Relaxed surfaces of Sr2Pd3 (Cmce)

Miller indices refer to the conventional cell with roughly a = 5.6 Å, b = 10.3 Å, c = 8.3 Å. A slab's termination, or an adsorbate's site, needn't be the most stable one. Unless it was free, the lattice is the bulk crystal's, which may come from another functional.

A (100) slab with C added as an adsorbate (1 C, 18 Pd and 12 Sr atoms), relaxed in RPBE with the first 18 atoms held:
31
Lattice="8.4967 0 0 0 10.2999 0 0 0 23.9921" pbc="T T F"
Pd 2.242 5.955 6.648
Pd 6.491 9.495 6.648
Sr 5.134 6.842 7.684
Sr 0.885 8.607 7.684
Sr 7.562 1.767 7.827
Sr 3.313 3.383 7.827
Pd 4.265 0.1 8.039
Pd 0.017 5.05 8.039
Pd 2.037 0.961 9.299
Pd 6.285 4.189 9.299
Pd 2.158 6.164 9.353
Pd 6.406 9.286 9.353
Pd 8.423 0.134 10.746
Sr 5.053 1.598 10.746
Sr 0.805 3.552 10.746
Pd 4.175 5.016 10.746
Sr 7.702 6.776 10.746
Sr 3.453 8.674 10.746
Pd 2.173 6.104 12.121
Pd 6.41 9.269 12.148
Pd 2.031 0.94 12.221
Pd 6.253 4.15 12.22
Pd 4.277 0.092 13.466
Pd 8.435 5.099 13.576
Sr 7.534 1.711 13.674
Sr 3.308 3.342 13.785
Sr 5.092 6.823 13.887
Sr 0.927 8.596 13.934
C 1.712 5.819 13.981
Pd 6.497 9.443 14.857
Pd 2.505 5.893 15.685

A (100) slab with C added as an adsorbate (1 C, 18 Pd and 12 Sr atoms), relaxed in RPBE with the first 18 atoms held:
31
Lattice="8.4967 0 0 0 10.2999 0 0 0 23.9921" pbc="T T F"
Pd 2.242 5.955 6.648
Pd 6.491 9.495 6.648
Sr 5.134 6.842 7.684
Sr 0.885 8.607 7.684
Sr 7.562 1.767 7.827
Sr 3.313 3.383 7.827
Pd 4.265 0.1 8.039
Pd 0.017 5.05 8.039
Pd 2.037 0.961 9.299
Pd 6.285 4.189 9.299
Pd 2.158 6.164 9.353
Pd 6.406 9.286 9.353
Pd 8.423 0.134 10.746
Sr 5.053 1.598 10.746
Sr 0.805 3.552 10.746
Pd 4.175 5.016 10.746
Sr 7.702 6.776 10.746
Sr 3.453 8.674 10.746
Pd 2.057 0.946 12.068
Pd 6.299 4.17 12.197
Pd 2.156 6.137 12.158
Pd 6.374 9.323 12.173
Pd 0.017 5.025 13.478
Pd 4.148 0.05 13.654
Sr 3.355 3.38 13.737
Sr 7.812 1.722 13.768
Sr 5.115 6.821 13.796
C 2.315 0.621 13.934
Sr 0.853 8.52 13.957
Pd 2.24 5.904 14.877
Pd 6.429 9.493 14.867

A (100) slab with C added as an adsorbate (1 C, 18 Pd and 12 Sr atoms), relaxed in RPBE with the first 18 atoms held:
31
Lattice="8.4967 0 0 0 10.2999 0 0 0 23.9921" pbc="T T F"
Pd 2.242 5.955 6.648
Pd 6.491 9.495 6.648
Sr 5.134 6.842 7.684
Sr 0.885 8.607 7.684
Sr 7.562 1.767 7.827
Sr 3.313 3.383 7.827
Pd 4.265 0.1 8.039
Pd 0.017 5.05 8.039
Pd 2.037 0.961 9.299
Pd 6.285 4.189 9.299
Pd 2.158 6.164 9.353
Pd 6.406 9.286 9.353
Pd 8.423 0.134 10.746
Sr 5.053 1.598 10.746
Sr 0.805 3.552 10.746
Pd 4.175 5.016 10.746
Sr 7.702 6.776 10.746
Sr 3.453 8.674 10.746
Pd 6.259 9.13 12.078
Pd 6.391 4.227 12.243
Pd 2.103 6.134 12.168
C 0.075 1.225 12.385
Pd 2.01 1.082 12.543
Pd 6.845 1.163 13.276
Pd 4.269 0.058 13.509
Pd 8.212 5.851 13.578
Sr 5.015 6.882 13.72
Sr 0.657 8.826 13.765
Sr 4.006 3.3 13.858
Sr 0.13 3.16 14.59
Pd 2.22 5.644 14.816

A (100) slab with O added as an adsorbate (1 O, 18 Pd and 12 Sr atoms), relaxed in RPBE with the first 18 atoms held:
31
Lattice="8.4967 0 0 0 10.2999 0 0 0 23.9921" pbc="T T F"
Pd 2.242 5.955 6.648
Pd 6.491 9.495 6.648
Sr 5.134 6.842 7.684
Sr 0.885 8.607 7.684
Sr 7.562 1.767 7.827
Sr 3.313 3.383 7.827
Pd 4.265 0.1 8.039
Pd 0.017 5.05 8.039
Pd 2.037 0.961 9.299
Pd 6.285 4.189 9.299
Pd 2.158 6.164 9.353
Pd 6.406 9.286 9.353
Pd 8.423 0.134 10.746
Sr 5.053 1.598 10.746
Sr 0.805 3.552 10.746
Pd 4.175 5.016 10.746
Sr 7.702 6.776 10.746
Sr 3.453 8.674 10.746
Pd 6.446 4.203 11.975
Pd 2.11 1.021 12.072
Pd 2.136 6.185 12.135
Pd 6.355 9.358 12.139
Pd 4.185 0.131 13.458
Pd 8.429 5.209 13.457
Sr 0.68 9.018 13.71
Sr 2.77 3.463 14.1
Sr 5.171 6.238 14.099
Sr 6.408 2.459 14.48
Pd 1.892 6.459 14.806
Pd 6.282 9.435 14.835
O 4.822 4.049 14.891

A (100) slab with O added as an adsorbate (1 O, 18 Pd and 12 Sr atoms), relaxed in RPBE with the first 18 atoms held:
31
Lattice="8.4967 0 0 0 10.2999 0 0 0 23.9921" pbc="T T F"
Pd 2.242 5.955 6.648
Pd 6.491 9.495 6.648
Sr 5.134 6.842 7.684
Sr 0.885 8.607 7.684
Sr 7.562 1.767 7.827
Sr 3.313 3.383 7.827
Pd 4.265 0.1 8.039
Pd 0.017 5.05 8.039
Pd 2.037 0.961 9.299
Pd 6.285 4.189 9.299
Pd 2.158 6.164 9.353
Pd 6.406 9.286 9.353
Pd 8.423 0.134 10.746
Sr 5.053 1.598 10.746
Sr 0.805 3.552 10.746
Pd 4.175 5.016 10.746
Sr 7.702 6.776 10.746
Sr 3.453 8.674 10.746
Pd 6.276 4.076 12.116
Pd 2.094 6.124 12.078
Pd 6.413 9.324 12.147
Pd 2.038 0.944 12.204
Pd 8.305 5.275 13.374
Pd 4.249 0.051 13.454
Sr 7.641 1.758 13.644
Sr 0.888 8.589 13.836
Sr 3.575 3.354 13.917
Sr 5.273 6.714 14.101
Pd 2.032 5.841 14.718
Pd 6.511 9.595 14.845
O 3.932 5.235 15.224

A (100) slab (18 Pd and 12 Sr atoms), relaxed in RPBE with the first 18 atoms held:
30
Lattice="8.4967 0 0 0 10.2999 0 0 0 23.9921" pbc="T T F"
Pd 2.242 5.955 6.648
Pd 6.491 9.495 6.648
Sr 5.134 6.842 7.684
Sr 0.885 8.607 7.684
Sr 7.562 1.767 7.827
Sr 3.313 3.383 7.827
Pd 4.265 0.1 8.039
Pd 0.017 5.05 8.039
Pd 2.037 0.961 9.299
Pd 6.285 4.189 9.299
Pd 2.158 6.164 9.353
Pd 6.406 9.286 9.353
Pd 8.423 0.134 10.746
Sr 5.053 1.598 10.746
Sr 0.805 3.552 10.746
Pd 4.175 5.016 10.746
Sr 7.702 6.776 10.746
Sr 3.453 8.674 10.746
Pd 2.158 6.164 12.138
Pd 6.406 9.288 12.14
Pd 2.036 0.961 12.193
Pd 6.283 4.19 12.195
Pd 4.26 0.097 13.453
Pd 0.011 5.062 13.452
Sr 7.546 1.768 13.668
Sr 3.305 3.388 13.662
Sr 5.133 6.841 13.808
Sr 0.883 8.612 13.805
Pd 2.235 5.965 14.845
Pd 6.48 9.49 14.848
